Relaxed structures from a DFT study of gaseous LaCp2; name: bis(cyclopentadienyl)lanthanum

They can include metastable forms and fragments. An ion may have rearranged or come apart. Learned potentials proposed many of the starting structures.

The neutral form of LaCp2 (10 C, 10 H and 1 La atoms, doublet), relaxed in ωB97X-D3(BJ):
21
pbc="F F F"
La -0.645 0.094 0.736
C 0.658 -2.316 1.05
C 0.95 -1.895 -0.272
C -0.24 -1.979 -1.04
C -1.274 -2.452 -0.197
C -0.724 -2.65 1.097
H 1.375 -2.412 1.865
H 1.928 -1.578 -0.64
H -0.34 -1.736 -2.1
H -2.303 -2.65 -0.5
H -1.255 -3.052 1.964
C -0.629 2.153 -1.087
C -0.823 2.818 0.153
C 0.368 2.701 0.912
C 1.303 1.957 0.152
C 0.687 1.617 -1.082
H -1.339 2.109 -1.913
H -1.723 3.361 0.452
H 0.545 3.125 1.903
H 2.325 1.717 0.45
H 1.156 1.069 -1.901

The cation of LaCp2 (10 C, 10 H and 1 La atoms, charge +1, singlet), relaxed in ωB97X-D3(BJ):
21
pbc="F F F"
La -0.678 0.1 0.741
C 0.661 -2.253 1.061
C 0.958 -1.794 -0.247
C -0.229 -1.883 -1.023
C -1.255 -2.406 -0.193
C -0.709 -2.629 1.096
H 1.374 -2.349 1.883
H 1.937 -1.473 -0.607
H -0.319 -1.651 -2.086
H -2.276 -2.639 -0.506
H -1.232 -3.069 1.949
C -0.648 2.113 -1.083
C -0.818 2.783 0.16
C 0.374 2.626 0.908
C 1.281 1.852 0.133
C 0.651 1.546 -1.102
H -1.367 2.093 -1.906
H -1.692 3.367 0.46
H 0.579 3.062 1.888
H 2.307 1.597 0.409
H 1.103 1.006 -1.935

The anion of LaCp2 (10 C, 10 H and 1 La atoms, charge -1, singlet), relaxed in ωB97X-D3(BJ):
21
pbc="F F F"
La -0.816 0.149 0.73
C 0.481 -2.263 1.327
C 1.03 -1.854 0.086
C 0.023 -1.971 -0.904
C -1.154 -2.454 -0.28
C -0.874 -2.627 1.101
H 1.008 -2.297 2.282
H 2.05 -1.498 -0.075
H 0.129 -1.72 -1.961
H -2.107 -2.65 -0.775
H -1.576 -2.983 1.857
C 0.892 1.488 -0.984
C -0.398 1.944 -1.367
C -0.884 2.778 -0.326
C 0.097 2.834 0.691
C 1.199 2.036 0.29
H 1.54 0.837 -1.573
H -0.913 1.715 -2.301
H -1.858 3.271 -0.303
H 0.011 3.378 1.634
H 2.122 1.887 0.852
